Relaxed structures: P42/mnm IrO2(100) on Cmcm CaSO4(100)

6 cells of IrO2(100) on 2 of CaSO4(100), with [001] along [010]; the film is strained by +4.0% and −2.2% in the plane and −1.5% along its normal. The learned potential PET-MAD placed the film on the substrate, for up to three pairs of terminations. DFT then relaxed up to 6 Å on each side of the interface, with the rest of the substrate held and the rest of the film rigid, and the same atoms of each slab alone.

The interface (24 Ca, 36 Ir, 168 O and 24 S atoms), relaxed in r2SCAN+rVV10:
252
Lattice="6.1802 0 0 0 13.9425 0 0 0 48" pbc="T T F"
O 6.127 1.747 6.952
O 0.054 5.233 6.955
O 6.127 8.718 6.952
O 0.054 12.204 6.955
O 1.854 0.574 7.961
S 0.934 1.746 8.022
O 1.854 2.918 7.964
O 4.328 4.059 7.964
S 5.246 5.231 8.025
O 4.326 6.402 7.968
O 1.854 7.545 7.961
S 0.934 8.717 8.022
O 1.854 9.889 7.964
O 4.328 11.03 7.964
S 5.246 12.202 8.025
O 4.326 13.373 7.968
Ca 4.066 1.745 8.199
Ca 2.111 5.231 8.199
Ca 4.066 8.716 8.199
Ca 2.111 12.203 8.199
O 0.186 1.744 9.314
O 5.996 5.231 9.316
O 0.186 8.715 9.314
O 5.996 12.202 9.316
O 3.147 1.741 10.406
O 3.034 5.231 10.407
O 3.147 8.712 10.406
O 3.034 12.202 10.407
O 4.911 0.56 11.588
Ca 0.917 1.743 11.58
S 4.026 1.743 11.597
O 4.91 2.926 11.587
O 1.27 4.045 11.585
S 2.154 5.229 11.597
Ca 5.262 5.229 11.582
O 1.269 6.411 11.59
O 4.911 7.532 11.588
Ca 0.917 8.714 11.58
S 4.026 8.714 11.597
O 4.91 9.897 11.587
O 1.27 11.017 11.585
S 2.154 12.2 11.597
Ca 5.262 12.201 11.582
O 1.269 13.383 11.59
O 3.157 1.743 12.79
O 3.023 5.228 12.79
O 3.157 8.714 12.79
O 3.023 12.2 12.79
O 0.067 1.743 13.885
O 6.114 5.228 13.885
O 0.067 8.714 13.885
O 6.114 12.2 13.885
O 1.824 0.563 15.074
S 0.94 1.743 15.074
Ca 4.013 1.743 15.074
O 1.824 2.922 15.074
O 4.356 4.049 15.074
Ca 2.167 5.228 15.074
S 5.24 5.228 15.074
O 4.356 6.408 15.074
O 1.824 7.535 15.074
S 0.94 8.714 15.074
Ca 4.013 8.714 15.074
O 1.824 9.894 15.074
O 4.356 11.02 15.074
Ca 2.167 12.2 15.074
S 5.24 12.2 15.074
O 4.356 13.379 15.074
O 0.067 1.743 16.262
O 6.114 5.228 16.262
O 0.067 8.714 16.262
O 6.114 12.2 16.262
O 3.157 1.743 17.358
O 3.023 5.228 17.358
O 3.157 8.714 17.358
O 3.023 12.2 17.358
O 4.914 0.563 18.546
Ca 0.923 1.743 18.546
S 4.03 1.743 18.546
O 4.914 2.922 18.546
O 1.266 4.049 18.546
S 2.15 5.228 18.546
Ca 5.257 5.228 18.546
O 1.266 6.408 18.546
O 4.914 7.535 18.546
Ca 0.923 8.714 18.546
S 4.03 8.714 18.546
O 4.914 9.894 18.546
O 1.266 11.02 18.546
S 2.15 12.2 18.546
Ca 5.257 12.2 18.546
O 1.266 13.379 18.546
O 3.157 1.743 19.735
O 3.023 5.228 19.735
O 3.157 8.714 19.735
O 3.023 12.2 19.735
O 0.067 1.743 20.831
O 6.114 5.228 20.831
O 0.067 8.714 20.831
O 6.114 12.2 20.831
Ca 4.083 8.721 21.902
O 1.847 9.917 21.936
S 0.927 1.743 22.038
Ca 3.994 1.752 22.04
O 4.344 4.042 22.033
S 5.235 5.228 22.023
Ca 2.162 5.262 22.042
O 4.347 6.405 22.01
O 1.858 7.541 21.959
S 0.978 8.726 22.003
Ca 2.174 12.181 22.034
S 5.25 12.223 22.034
O 4.351 13.404 22.034
O 1.822 0.564 22.054
O 1.816 2.926 22.065
O 4.365 11.044 22.055
O 0.043 1.737 23.23
O 6.1 5.224 23.222
O 0.14 8.731 23.213
O 6.126 12.258 23.227
O 3.309 8.822 23.989
O 2.949 5.424 24.331
O 2.913 12.06 24.381
O 3.166 1.675 24.497
S 3.986 8.804 25.291
O 4.834 7.586 25.408
O 4.94 9.939 25.427
Ca 0.989 1.805 25.512
O 1.315 4.096 25.487
Ca 5.131 5.297 25.502
S 2.093 5.354 25.548
Ca 5.138 12.233 25.529
O 4.911 2.967 25.578
O 1.069 6.427 25.568
Ca 0.804 8.717 25.62
O 1.019 11.061 25.607
S 2.068 12.095 25.594
O 5.004 0.628 25.696
S 4.065 1.768 25.671
O 1.376 13.389 25.675
O 2.953 8.891 26.301
O 2.993 5.492 26.71
O 3.033 11.775 26.7
O 3.168 1.753 26.878
O 1.49 3.55 27.994
O 1.374 8.216 28.008
O 4.726 13.009 27.994
O 4.704 3.78 28.113
O 4.601 8.185 28.055
O 1.51 13.264 28.264
Ir 3.122 2.852 28.822
Ir 3.078 12.273 28.8
Ir 2.994 7.442 28.883
Ir 0.019 2.881 29.006
Ir 6.08 7.464 29.006
Ir 0.013 12.234 28.993
O 1.539 11.204 29.645
O 4.604 11.182 29.599
O 1.588 1.886 29.704
O 4.651 1.891 29.717
O 1.47 6.496 29.73
O 4.53 6.522 29.762
O 3.051 8.88 30.193
O 6.151 8.912 30.244
O 3.044 4.173 30.284
O 6.133 4.252 30.318
O 6.171 13.583 30.319
O 3.105 13.459 30.355
Ir 1.525 9.825 31.049
Ir 4.599 9.825 31.044
Ir 1.56 0.528 31.11
Ir 4.625 0.526 31.12
Ir 1.506 5.141 31.124
Ir 4.571 5.145 31.122
O 0.001 1.456 31.941
O 3.063 10.726 31.917
O 6.149 10.751 31.907
O 3.087 1.413 31.977
O 3.041 6.049 31.974
O 6.135 6.073 31.958
O 1.515 8.4 32.433
O 4.606 8.405 32.438
O 1.522 3.735 32.486
O 4.613 3.733 32.479
O 1.518 13.047 32.474
O 4.617 13.048 32.479
Ir 3.069 2.833 33.321
Ir 6.159 2.836 33.321
Ir 3.061 7.492 33.301
Ir 6.151 7.494 33.302
Ir 3.065 12.128 33.304
Ir 6.156 12.132 33.309
O 1.52 1.914 34.137
O 4.61 1.914 34.137
O 1.52 6.561 34.137
O 4.61 6.561 34.137
O 1.52 11.209 34.137
O 4.61 11.209 34.137
O 3.067 4.24 34.683
O 6.157 4.24 34.683
O 3.067 8.888 34.683
O 6.157 8.888 34.683
O 3.067 13.535 34.683
O 6.157 13.535 34.683
Ir 1.521 0.52 35.513
Ir 4.611 0.52 35.513
Ir 1.521 5.167 35.513
Ir 4.611 5.167 35.513
Ir 1.521 9.815 35.513
Ir 4.611 9.815 35.513
O 3.066 1.415 36.393
O 6.156 1.415 36.393
O 3.066 6.062 36.393
O 6.156 6.062 36.393
O 3.066 10.71 36.393
O 6.156 10.71 36.393
O 1.52 3.731 36.845
O 4.61 3.731 36.845
O 1.52 8.379 36.845
O 4.61 8.379 36.845
O 1.52 13.026 36.845
O 4.61 13.026 36.845
Ir 3.065 2.848 37.729
Ir 6.155 2.848 37.729
Ir 3.065 7.495 37.729
Ir 6.155 7.495 37.729
Ir 3.065 12.143 37.729
Ir 6.155 12.143 37.729
O 1.52 2.021 38.673
O 4.61 2.021 38.673
O 1.52 6.668 38.673
O 4.61 6.668 38.673
O 1.52 11.316 38.673
O 4.61 11.316 38.673
O 3.063 4.276 39.053
O 6.153 4.276 39.053
O 3.063 8.923 39.053
O 6.153 8.923 39.053
O 3.063 13.571 39.053
O 6.153 13.571 39.053
Ir 1.518 0.551 39.915
Ir 4.608 0.551 39.915
Ir 1.518 5.199 39.915
Ir 4.608 5.199 39.915
Ir 1.518 9.846 39.915
Ir 4.608 9.846 39.915
O 3.064 1.059 40.957
O 6.154 1.059 40.957
O 3.064 5.706 40.957
O 6.154 5.706 40.957
O 3.064 10.354 40.957
O 6.154 10.354 40.957

The strained slab of P42/mnm IrO2(100) alone (36 Ir and 72 O atoms), relaxed in r2SCAN+rVV10:
108
Lattice="6.1802 0 0 0 13.9425 0 0 0 26.88" pbc="T T F"
O 1.515 3.571 6.981
O 4.605 3.571 6.981
O 1.515 8.219 6.981
O 4.605 8.218 6.982
O 1.516 12.866 6.981
O 4.605 12.865 6.982
Ir 3.059 2.906 7.944
Ir 6.15 2.906 7.944
Ir 3.059 7.553 7.944
Ir 6.15 7.553 7.944
Ir 3.06 12.201 7.944
Ir 6.151 12.201 7.944
O 1.514 1.959 8.773
O 4.605 1.959 8.773
O 1.515 6.606 8.773
O 4.605 6.607 8.773
O 1.515 11.254 8.773
O 4.606 11.254 8.773
O 3.06 4.344 9.226
O 6.15 4.344 9.226
O 3.06 8.992 9.226
O 6.151 8.992 9.226
O 3.061 13.639 9.226
O 6.151 13.639 9.226
Ir 1.516 0.56 10.129
Ir 4.606 0.56 10.129
Ir 1.515 5.208 10.13
Ir 4.605 5.208 10.129
Ir 1.515 9.855 10.13
Ir 4.605 9.855 10.129
O 3.061 1.442 11.007
O 6.151 1.442 11.007
O 3.06 6.089 11.007
O 6.15 6.089 11.007
O 3.06 10.737 11.007
O 6.15 10.737 11.007
O 1.516 3.759 11.467
O 4.606 3.759 11.467
O 1.516 8.406 11.467
O 4.606 8.406 11.467
O 1.516 13.054 11.467
O 4.606 13.054 11.467
Ir 3.061 2.871 12.34
Ir 6.151 2.871 12.34
Ir 3.061 7.519 12.34
Ir 6.151 7.519 12.34
Ir 3.061 12.166 12.34
Ir 6.151 12.166 12.34
O 1.516 1.951 13.169
O 4.606 1.951 13.169
O 1.516 6.598 13.169
O 4.606 6.598 13.169
O 1.516 11.246 13.169
O 4.606 11.246 13.169
O 3.062 4.277 13.715
O 6.152 4.277 13.715
O 3.062 8.925 13.715
O 6.152 8.925 13.715
O 3.062 13.572 13.715
O 6.152 13.572 13.715
Ir 1.517 0.557 14.545
Ir 4.607 0.557 14.545
Ir 1.517 5.204 14.545
Ir 4.607 5.204 14.545
Ir 1.517 9.852 14.545
Ir 4.607 9.852 14.545
O 3.061 1.452 15.425
O 6.151 1.452 15.425
O 3.061 6.099 15.425
O 6.151 6.099 15.425
O 3.061 10.747 15.425
O 6.151 10.747 15.425
O 1.516 3.768 15.877
O 4.606 3.768 15.877
O 1.516 8.416 15.877
O 4.606 8.416 15.877
O 1.516 13.063 15.877
O 4.606 13.063 15.877
Ir 3.061 2.885 16.761
Ir 6.151 2.885 16.761
Ir 3.061 7.532 16.761
Ir 6.151 7.532 16.761
Ir 3.061 12.18 16.761
Ir 6.151 12.18 16.761
O 1.515 2.058 17.705
O 4.605 2.058 17.705
O 1.515 6.705 17.705
O 4.605 6.705 17.705
O 1.515 11.353 17.705
O 4.605 11.353 17.705
O 3.058 4.313 18.085
O 6.148 4.313 18.085
O 3.058 8.96 18.085
O 6.148 8.96 18.085
O 3.058 13.608 18.085
O 6.148 13.608 18.085
Ir 1.514 0.588 18.947
Ir 4.604 0.588 18.947
Ir 1.514 5.236 18.947
Ir 4.604 5.236 18.947
Ir 1.514 9.883 18.947
Ir 4.604 9.883 18.947
O 3.059 1.096 19.99
O 6.149 1.096 19.99
O 3.059 5.743 19.99
O 6.149 5.743 19.99
O 3.059 10.391 19.99
O 6.149 10.391 19.99
